Relaxed structures from a DFT study of interstitial Zn at the 30° Shockley partial in Si (Fd-3m)

They can include metastable forms and reference structures, such as a clean host or a free molecule. Learned potentials proposed many of the starting structures, and made any amorphous part.

The defect in the dipole's cell (Si576Zn, charge +2), relaxed in r2SCAN:
577
Lattice="20.5541 -18.8822 0.9265 19.5229 18.8822 -0.7957 0 0 15.3992" pbc="T T T"
Si 11.991 9.028 -0.318
Si 27.567 9.825 -0.267
Si 16.497 5.889 -0.152
Si 25.382 6.671 -0.179
Si 25.361 9.021 -0.187
Si 14.231 9.807 -0.2
Si 14.259 12.174 -0.176
Si 16.549 3.531 -0.086
Si 23.226 3.529 -0.075
Si 23.171 5.883 -0.128
Si 18.723 6.666 -0.125
Si 18.704 9.024 -0.14
Si 20.928 9.805 -0.138
Si 20.938 12.164 -0.107
Si 23.157 12.95 -0.136
Si 16.499 12.95 -0.115
Si 23.194 15.307 -0.066
Si 21.017 2.741 -0.049
Si 16.563 15.31 -0.034
Si 18.803 16.106 -0.016
Si 12.376 -0.409 0.14
Si 18.913 -0.397 0.081
Si 14.549 0.39 0.068
Si 21.119 0.385 0.059
Si 25.752 -2.751 0.248
Si 12.421 -2.777 0.265
Si 28.083 -6.668 0.403
Si 10.287 -6.033 0.435
Si 10.282 -3.725 0.435
Si 30.325 -3.473 0.447
Si 30.322 -5.865 0.515
Si 8.047 -6.725 0.553
Si 5.877 -2.77 0.667
Si 32.596 -2.731 0.84
Si 5.954 -0.389 0.844
Si 3.788 0.413 0.94
Si 39.557 -0.409 1.073
Si 37.367 0.398 1.13
Si 4.066 2.766 1.166
Si 6.333 3.532 1.242
Si 32.851 -0.381 1.312
Si 6.378 5.897 1.321
Si 33.121 3.604 1.443
Si 33.135 5.944 1.486
Si 8.627 6.649 1.52
Si 28.702 6.713 1.607
Si 28.688 9.053 1.629
Si 10.878 9.833 1.584
Si 9.185 -0.622 1.714
Si 10.948 2.696 1.68
Si 30.914 2.858 1.656
Si 13.134 5.88 1.681
Si 26.505 5.894 1.733
Si 15.355 9.029 1.737
Si 24.252 9.8 1.746
Si 24.349 2.743 1.849
Si 13.172 3.517 1.762
Si 26.551 3.539 1.784
Si 19.84 5.882 1.808
Si 15.365 6.666 1.758
Si 22.058 6.663 1.797
Si 22.036 9.018 1.784
Si 17.587 9.807 1.782
Si 17.606 12.168 1.813
Si 24.253 12.15 1.772
Si 19.835 12.952 1.826
Si 28.854 -0.386 1.919
Si 24.475 0.389 1.938
Si 17.677 2.745 1.862
Si 19.896 3.525 1.866
Si 19.89 15.31 1.904
Si 22.113 16.108 1.881
Si 15.594 -0.399 2.041
Si 22.269 -0.401 1.977
Si 11.244 0.371 2.037
Si 17.8 0.391 2.002
Si 17.967 -16.114 2.104
Si 20.191 -15.319 2.082
Si 20.177 -3.535 2.113
Si 15.725 -2.754 2.128
Si 22.395 -2.755 2.118
Si 20.243 -12.96 2.158
Si 15.824 -12.159 2.21
Si 22.472 -12.178 2.171
Si 15.823 -9.808 2.234
Si 22.49 -9.817 2.201
Si 18.039 -9.027 2.196
Si 24.722 -9.04 2.246
Si 18.016 -6.672 2.182
Si 24.711 -6.677 2.223
Si 13.57 -5.905 2.244
Si 20.234 -5.891 2.172
Si 13.525 -3.551 2.192
Si 26.904 -3.528 2.213
Si 11.388 -9.065 2.35
Si 26.943 -5.891 2.302
Si 9.168 -2.881 2.325
Si 29.131 -2.711 2.299
Si 30.91 0.605 2.308
Si 29.201 -9.852 2.403
Si 11.374 -6.727 2.371
Si 31.455 -6.67 2.472
Si 6.941 -5.954 2.495
Si 6.96 -3.615 2.543
Si 33.702 -5.912 2.667
Si 7.256 0.369 2.695
Si 33.76 -3.547 2.754
Si 36.021 -2.775 2.824
Si 2.721 -0.405 2.858
Si 0.531 0.401 2.916
Si 36.301 -0.423 3.048
Si 34.149 0.407 3.18
Si 7.478 2.708 3.151
Si 34.209 2.779 3.328
Si 32.03 6.717 3.428
Si 9.747 3.435 3.537
Si 29.797 3.713 3.542
Si 9.752 5.826 3.478
Si 29.79 6.022 3.543
Si 11.993 9.026 3.536
Si 11.988 6.646 3.581
Si 27.581 9.812 3.58
Si 14.315 2.737 3.728
Si 27.658 2.765 3.71
Si 16.491 5.885 3.7
Si 23.181 5.883 3.719
Si 18.718 6.664 3.725
Si 25.393 6.673 3.666
Si 18.704 9.024 3.709
Si 25.367 9.024 3.66
Si 14.23 9.81 3.652
Si 20.928 9.806 3.712
Si 14.254 12.179 3.68
Si 20.944 12.166 3.741
Si 16.495 12.952 3.741
Si 23.165 12.952 3.711
Si 27.712 0.397 3.825
Si 21.025 2.743 3.799
Si 16.541 3.526 3.766
Si 23.235 3.527 3.772
Si 16.555 15.313 3.826
Si 23.217 15.311 3.779
Si 18.792 16.105 3.841
Si 18.952 -0.395 3.918
Si 25.534 -0.4 3.905
Si 14.437 0.387 3.948
Si 21.158 0.388 3.897
Si 21.279 -16.114 4.003
Si 23.519 -15.32 4.023
Si 19.056 -2.751 4.027
Si 12.223 -0.427 4.046
Si 16.892 -15.308 4.052
Si 16.923 -12.952 4.119
Si 23.579 -12.96 4.1
Si 19.142 -12.17 4.09
Si 19.149 -9.812 4.119
Si 21.373 -9.032 4.122
Si 21.353 -6.674 4.105
Si 16.904 -5.892 4.107
Si 23.579 -5.898 4.133
Si 16.847 -3.538 4.053
Si 23.527 -3.541 4.064
Si 12.413 -2.773 4.122
Si 25.749 -2.748 4.102
Si 25.82 -12.186 4.163
Si 12.509 -9.833 4.247
Si 25.846 -9.818 4.185
Si 14.715 -9.029 4.168
Si 14.692 -6.679 4.157
Si 28.086 -9.039 4.301
Si 28.094 -6.66 4.252
Si 10.244 -5.913 4.291
Si 10.222 -3.553 4.298
Si 30.349 -3.455 4.288
Si 8.044 -6.723 4.403
Si 30.333 -5.843 4.352
Si 5.919 -2.789 4.509
Si 6.134 -0.427 4.633
Si 32.633 -2.735 4.664
Si 3.926 0.394 4.745
Si 30.94 0.619 4.762
Si 32.991 -0.407 5.048
Si 39.502 -0.409 4.961
Si 37.31 0.395 5.03
Si 4.086 2.758 5.006
Si 6.347 3.522 5.076
Si 6.387 5.891 5.162
Si 33.135 3.62 5.266
Si 33.142 5.956 5.333
Si 30.932 2.874 5.384
Si 8.632 6.648 5.365
Si 10.875 9.842 5.432
Si 10.921 2.682 5.545
Si 13.125 5.869 5.535
Si 28.696 6.726 5.503
Si 28.686 9.062 5.501
Si 13.157 3.501 5.617
Si 26.544 3.545 5.633
Si 26.5 5.899 5.589
Si 15.359 6.659 5.61
Si 22.06 6.663 5.642
Si 15.354 9.024 5.587
Si 22.036 9.017 5.632
Si 17.587 9.803 5.632
Si 24.251 9.799 5.594
Si 24.248 12.148 5.625
Si 28.985 -0.362 5.692
Si 17.681 2.746 5.707
Si 24.344 2.745 5.706
Si 19.898 3.527 5.712
Si 19.842 5.883 5.655
Si 17.61 12.164 5.66
Si 19.839 12.951 5.673
Si 19.898 15.309 5.748
Si 22.124 16.109 5.722
Si 15.628 -0.4 5.846
Si 17.825 0.392 5.823
Si 24.447 0.391 5.825
Si 20.185 -15.318 5.94
Si 22.248 -0.402 5.85
Si 17.959 -16.117 5.965
Si 20.24 -12.959 6.011
Si 22.469 -12.173 6.024
Si 18.041 -9.025 6.048
Si 18.015 -6.671 6.036
Si 20.233 -5.891 6.024
Si 13.531 -3.555 6.04
Si 20.176 -3.535 5.965
Si 15.729 -2.754 5.969
Si 22.393 -2.755 5.969
Si 11.089 0.351 5.986
Si 15.829 -12.153 6.056
Si 15.825 -9.803 6.085
Si 22.49 -9.812 6.051
Si 24.723 -9.033 6.098
Si 24.717 -6.669 6.072
Si 13.576 -5.908 6.086
Si 26.952 -5.88 6.148
Si 26.919 -3.512 6.061
Si 29.157 -2.693 6.135
Si 11.388 -9.066 6.175
Si 11.377 -6.729 6.172
Si 29.202 -9.852 6.252
Si 31.446 -6.657 6.32
Si 6.935 -5.957 6.35
Si 9.143 -2.871 6.303
Si 6.943 -3.62 6.423
Si 33.691 -5.901 6.523
Si 33.733 -3.533 6.61
Si 7.092 0.398 6.647
Si 35.995 -2.768 6.68
Si 2.783 -0.405 6.657
Si 0.588 0.399 6.729
Si 36.163 -0.405 6.938
Si 9.142 -0.619 6.958
Si 7.449 2.727 7.021
Si 33.959 0.419 7.054
Si 34.162 2.781 7.176
Si 9.745 5.832 7.332
Si 32.031 6.721 7.278
Si 9.732 3.444 7.393
Si 29.846 3.563 7.376
Si 29.827 5.92 7.386
Si 11.983 6.65 7.43
Si 11.991 9.03 7.383
Si 27.567 9.826 7.432
Si 16.498 5.888 7.548
Si 25.381 6.674 7.516
Si 25.36 9.024 7.51
Si 14.23 9.809 7.5
Si 14.256 12.178 7.523
Si 27.842 0.42 7.623
Si 14.329 2.736 7.574
Si 21.016 2.742 7.649
Si 27.66 2.768 7.553
Si 16.549 3.531 7.614
Si 23.225 3.53 7.623
Si 23.171 5.884 7.57
Si 18.723 6.666 7.575
Si 18.705 9.025 7.56
Si 20.929 9.805 7.562
Si 20.938 12.163 7.593
Si 23.157 12.949 7.564
Si 16.498 12.951 7.585
Si 23.195 15.307 7.634
Si 25.631 -0.396 7.727
Si 16.558 15.312 7.665
Si 18.799 16.106 7.683
Si 21.293 -16.115 7.846
Si 12.377 -0.409 7.84
Si 18.912 -0.397 7.778
Si 14.549 0.389 7.767
Si 21.117 0.386 7.755
Si 16.863 -15.318 7.904
Si 23.531 -15.322 7.863
Si 23.584 -12.962 7.944
Si 19.134 -12.174 7.942
Si 16.838 -3.536 7.904
Si 23.532 -3.535 7.911
Si 19.047 -2.751 7.877
Si 25.759 -2.746 7.949
Si 16.912 -12.959 7.971
Si 25.826 -12.192 8.007
Si 19.148 -9.815 7.97
Si 25.847 -9.822 8.032
Si 14.708 -9.032 8.019
Si 21.373 -9.033 7.973
Si 14.682 -6.681 8.011
Si 21.357 -6.673 7.955
Si 16.894 -5.891 7.959
Si 23.583 -5.894 7.981
Si 12.421 -2.777 7.965
Si 12.494 -9.816 8.098
Si 28.085 -9.04 8.15
Si 28.089 -6.659 8.103
Si 10.287 -6.034 8.134
Si 10.282 -3.725 8.134
Si 30.328 -3.445 8.148
Si 30.324 -5.836 8.207
Si 8.046 -6.724 8.252
Si 5.878 -2.771 8.367
Si 32.598 -2.72 8.533
Si 5.956 -0.39 8.544
Si 3.791 0.412 8.641
Si 39.552 -0.409 8.772
Si 37.358 0.396 8.83
Si 4.067 2.766 8.866
Si 6.334 3.533 8.942
Si 32.825 -0.381 8.98
Si 6.379 5.897 9.02
Si 33.118 3.61 9.138
Si 33.136 5.949 9.185
Si 8.627 6.649 9.219
Si 30.905 2.89 9.34
Si 28.698 6.723 9.309
Si 28.686 9.06 9.331
Si 10.875 9.841 9.281
Si 9.186 -0.623 9.414
Si 10.949 2.696 9.38
Si 13.135 5.88 9.38
Si 26.501 5.905 9.43
Si 15.355 9.03 9.437
Si 24.252 9.8 9.445
Si 24.347 2.746 9.547
Si 13.173 3.517 9.461
Si 26.542 3.553 9.477
Si 19.841 5.882 9.508
Si 15.365 6.667 9.458
Si 22.059 6.663 9.497
Si 22.036 9.018 9.484
Si 17.587 9.808 9.482
Si 24.253 12.15 9.472
Si 17.605 12.169 9.512
Si 19.834 12.952 9.526
Si 28.828 -0.374 9.626
Si 24.47 0.39 9.631
Si 17.678 2.744 9.561
Si 19.896 3.526 9.565
Si 19.887 15.31 9.603
Si 22.111 16.108 9.58
Si 15.594 -0.399 9.741
Si 22.266 -0.4 9.671
Si 11.245 0.37 9.737
Si 17.8 0.391 9.701
Si 17.966 -16.117 9.804
Si 20.19 -15.32 9.781
Si 20.175 -3.535 9.81
Si 15.724 -2.754 9.828
Si 22.392 -2.754 9.813
Si 20.243 -12.961 9.857
Si 15.824 -12.157 9.91
Si 22.472 -12.178 9.871
Si 15.823 -9.807 9.934
Si 22.489 -9.817 9.9
Si 18.04 -9.027 9.896
Si 24.722 -9.039 9.946
Si 18.016 -6.672 9.882
Si 24.71 -6.676 9.923
Si 13.57 -5.904 9.944
Si 20.234 -5.891 9.871
Si 13.525 -3.551 9.892
Si 26.901 -3.525 9.916
Si 30.892 0.628 9.91
Si 26.942 -5.889 10.001
Si 9.169 -2.882 10.026
Si 29.124 -2.7 10.003
Si 29.201 -9.851 10.102
Si 11.388 -9.064 10.051
Si 11.374 -6.726 10.071
Si 31.448 -6.659 10.167
Si 6.941 -5.956 10.196
Si 6.961 -3.616 10.244
Si 33.696 -5.905 10.366
Si 33.738 -3.539 10.447
Si 7.258 0.369 10.395
Si 36.007 -2.775 10.521
Si 2.722 -0.406 10.557
Si 0.53 0.4 10.614
Si 36.278 -0.42 10.746
Si 34.109 0.383 10.844
Si 7.478 2.708 10.851
Si 34.197 2.762 11.017
Si 32.029 6.715 11.129
Si 9.748 3.435 11.236
Si 29.792 3.719 11.236
Si 9.752 5.826 11.177
Si 29.788 6.027 11.243
Si 11.992 9.028 11.232
Si 11.988 6.648 11.278
Si 27.581 9.811 11.284
Si 14.316 2.737 11.427
Si 27.646 2.789 11.401
Si 16.492 5.884 11.398
Si 23.18 5.883 11.419
Si 18.719 6.664 11.425
Si 25.391 6.675 11.367
Si 18.704 9.024 11.409
Si 25.366 9.026 11.361
Si 14.229 9.812 11.35
Si 20.928 9.807 11.412
Si 14.25 12.182 11.378
Si 20.943 12.166 11.44
Si 16.492 12.952 11.44
Si 23.165 12.951 11.411
Si 27.673 0.429 11.497
Si 21.024 2.742 11.498
Si 16.542 3.526 11.466
Si 23.234 3.528 11.472
Si 16.546 15.312 11.523
Si 23.216 15.311 11.478
Si 18.786 16.105 11.539
Si 18.952 -0.396 11.617
Si 25.513 -0.399 11.602
Si 14.438 0.387 11.648
Si 21.157 0.388 11.595
Si 21.278 -16.115 11.702
Si 16.881 -15.316 11.748
Si 23.519 -15.32 11.722
Si 19.055 -2.751 11.726
Si 12.225 -0.427 11.746
Si 16.918 -12.958 11.818
Si 23.579 -12.96 11.8
Si 19.138 -12.174 11.79
Si 19.147 -9.815 11.819
Si 21.371 -9.034 11.821
Si 21.351 -6.676 11.805
Si 16.903 -5.893 11.807
Si 23.577 -5.898 11.832
Si 16.847 -3.539 11.752
Si 23.518 -3.541 11.76
Si 12.414 -2.773 11.823
Si 25.736 -2.745 11.797
Si 25.82 -12.186 11.862
Si 12.509 -9.835 11.947
Si 25.845 -9.818 11.884
Si 14.714 -9.029 11.868
Si 14.692 -6.679 11.858
Si 28.085 -9.04 12.001
Si 28.092 -6.66 11.952
Si 10.244 -5.913 11.992
Si 10.223 -3.553 11.998
Si 30.338 -3.453 11.991
Si 8.045 -6.724 12.106
Si 30.329 -5.842 12.055
Si 5.918 -2.789 12.209
Si 6.134 -0.428 12.332
Si 32.619 -2.739 12.376
Si 3.925 0.394 12.444
Si 30.917 0.614 12.357
Si 39.499 -0.41 12.655
Si 37.306 0.398 12.722
Si 4.085 2.757 12.705
Si 32.96 -0.409 12.756
Si 6.347 3.522 12.775
Si 6.386 5.89 12.861
Si 33.13 3.603 12.961
Si 33.139 5.943 13.031
Si 30.927 2.854 13.065
Si 8.632 6.646 13.064
Si 10.875 9.838 13.129
Si 10.921 2.682 13.245
Si 13.125 5.869 13.233
Si 28.699 6.717 13.208
Si 28.688 9.055 13.205
Si 13.157 3.502 13.316
Si 26.54 3.549 13.334
Si 26.498 5.901 13.291
Si 15.359 6.66 13.308
Si 22.06 6.663 13.343
Si 15.353 9.024 13.284
Si 22.035 9.017 13.332
Si 17.586 9.803 13.33
Si 24.251 9.797 13.296
Si 24.248 12.147 13.326
Si 28.957 -0.36 13.365
Si 17.682 2.746 13.407
Si 24.343 2.746 13.407
Si 19.899 3.527 13.412
Si 19.842 5.883 13.355
Si 17.609 12.164 13.359
Si 19.838 12.951 13.372
Si 19.896 15.31 13.445
Si 22.122 16.109 13.42
Si 15.63 -0.4 13.546
Si 17.827 0.392 13.523
Si 24.439 0.391 13.526
Si 20.183 -15.318 13.638
Si 22.243 -0.403 13.55
Si 17.956 -16.116 13.662
Si 20.239 -12.96 13.71
Si 22.468 -12.174 13.724
Si 18.039 -9.028 13.748
Si 18.014 -6.673 13.736
Si 20.231 -5.893 13.724
Si 13.531 -3.555 13.74
Si 20.173 -3.537 13.664
Si 15.73 -2.754 13.669
Si 22.389 -2.756 13.669
Si 11.089 0.351 13.686
Si 15.825 -12.158 13.755
Si 15.823 -9.808 13.784
Si 22.489 -9.814 13.75
Si 24.722 -9.036 13.797
Si 24.714 -6.672 13.772
Si 13.575 -5.908 13.786
Si 26.948 -5.886 13.847
Si 26.898 -3.518 13.753
Si 29.138 -2.708 13.838
Si 11.388 -9.068 13.876
Si 11.377 -6.731 13.872
Si 29.202 -9.854 13.951
Si 31.445 -6.664 14.02
Si 9.143 -2.871 14.003
Si 6.934 -5.957 14.051
Si 6.942 -3.62 14.123
Si 33.691 -5.904 14.226
Si 33.732 -3.536 14.313
Si 7.091 0.399 14.346
Si 35.995 -2.769 14.383
Si 2.78 -0.404 14.354
Si 0.585 0.399 14.425
Si 36.18 -0.408 14.635
Si 9.141 -0.618 14.657
Si 7.449 2.727 14.721
Si 33.976 0.414 14.761
Zn 30.981 -0.703 14.944
Si 34.162 2.779 14.876
Si 9.745 5.831 15.031
Si 32.03 6.711 14.976
Si 9.732 3.444 15.093
Si 29.854 3.527 15.08
Si 29.833 5.893 15.088
Si 11.983 6.649 15.129
Si 27.658 2.758 15.249
Si 27.826 0.41 15.319
Si 14.328 2.737 15.273
Si 25.616 -0.402 15.427
Si 21.291 -16.115 15.545
Si 16.863 -15.318 15.604
Si 23.529 -15.323 15.562
Si 23.583 -12.963 15.643
Si 19.134 -12.175 15.642
Si 16.839 -3.537 15.604
Si 23.527 -3.538 15.612
Si 19.048 -2.752 15.578
Si 16.912 -12.96 15.669
Si 25.824 -12.194 15.707
Si 19.148 -9.816 15.669
Si 25.844 -9.826 15.731
Si 14.707 -9.035 15.718
Si 21.372 -9.034 15.672
Si 14.681 -6.683 15.71
Si 21.355 -6.675 15.654
Si 16.893 -5.892 15.659
Si 23.582 -5.896 15.681
Si 12.493 -9.823 15.797
Si 28.082 -9.046 15.848
